Relaxed surfaces of YF3 (Pm-3m)

Miller indices refer to the conventional cell with roughly a = 4.3 Å. A slab's termination, or an adsorbate's site, needn't be the most stable one. Unless it was free, the lattice is the bulk crystal's, which may come from another functional.

A (100) slab (24 F and 8 Y atoms), relaxed in r2SCAN:
32
Lattice="6.156 0 0 0 6.156 0 0 0 32.7117" pbc="T T F"
F 0 0 7.597
Y 0 0 9.589
F 1.571 1.571 9.765
F 4.585 1.571 9.765
F 1.571 4.585 9.765
F 4.585 4.585 9.765
Y 3.078 3.078 10.018
F 0 0 11.891
F 3.078 3.078 12.111
Y 0 0 14.036
F 1.542 1.542 14.175
F 4.614 1.542 14.175
F 1.542 4.614 14.175
F 4.614 4.614 14.175
Y 3.078 3.078 14.318
F 0 0 16.244
F 3.078 3.078 16.468
Y 0 0 18.394
F 1.536 1.536 18.537
F 4.62 1.536 18.537
F 1.536 4.62 18.537
F 4.62 4.62 18.537
Y 3.078 3.078 18.676
F 0 0 20.601
F 3.078 3.078 20.821
Y 0 0 22.693
F 1.507 1.507 22.947
F 4.649 1.507 22.947
F 1.507 4.649 22.947
F 4.649 4.649 22.947
Y 3.078 3.078 23.122
F 3.078 3.078 25.114

A (100) slab (12 F and 4 Y atoms), relaxed in r2SCAN with the first 8 atoms held:
16
Lattice="4.3529 0 0 0 4.3529 0 0 0 30.5352" pbc="T T F"
Y 0 0 12.003
F 2.176 0 12.003
F 0 2.176 12.003
F 0 0 14.179
Y 0 0 16.356
F 2.176 0 16.356
F 0 2.176 16.356
F 0 0 18.532
F 2.176 0 7.487
F 0 2.176 7.487
Y 0 0 7.641
F 0 0 9.712
F 2.176 0 20.609
F 0 2.176 20.609
Y 0 0 20.806
F 0 0 22.901

A (110) slab (15 F and 5 Y atoms), relaxed in r2SCAN:
20
Lattice="4.3529 0 0 0 6.156 0 0 0 30.6899" pbc="T T F"
F 0 3.326 7.296
Y 0 3.22 9.265
F 2.176 3.193 9.519
F 0 1.511 10.593
F 0 4.866 10.659
Y 0 0.152 12.273
F 2.176 0.162 12.34
F 0 1.724 13.777
F 0 4.752 13.795
Y 0 3.23 15.345
F 2.176 3.218 15.345
F 0 1.724 16.913
F 0 4.752 16.895
F 2.176 0.162 18.35
Y 0 0.152 18.417
F 0 4.866 20.031
F 0 1.511 20.097
F 2.176 3.193 21.171
Y 0 3.22 21.425
F 0 3.326 23.394

A (211) slab (21 F and 7 Y atoms), relaxed in r2SCAN with the first 12 atoms held:
28
Lattice="6.156 0 0 0 7.5395 0 0 0 28.6281" pbc="T T F"
Y 3.078 0 12.093
F 0 3.77 12.093
F 1.539 6.283 12.981
F 4.617 6.283 12.981
F 3.078 1.257 13.87
Y 0 5.026 13.87
F 1.539 3.77 14.758
F 4.617 3.77 14.758
Y 3.078 2.513 15.647
F 0 6.283 15.647
F 1.539 1.257 16.535
F 4.617 1.257 16.535
F 3.492 5.474 7.122
F 4.535 2.609 8.83
Y 3.518 4.598 8.892
F 1.74 3.408 9.283
F 5.453 4.711 9.827
Y 6.138 2.63 10.306
F 3.022 6.129 10.388
F 1.512 1.237 11.124
F 4.664 1.288 11.276
Y 6.155 0.095 17.51
F 3.085 3.639 17.538
F 1.45 6.219 18.465
F 4.674 6.248 18.464
F 0.014 1.403 19.045
Y 3.073 5.052 19.111
F 3.082 4.48 20.992
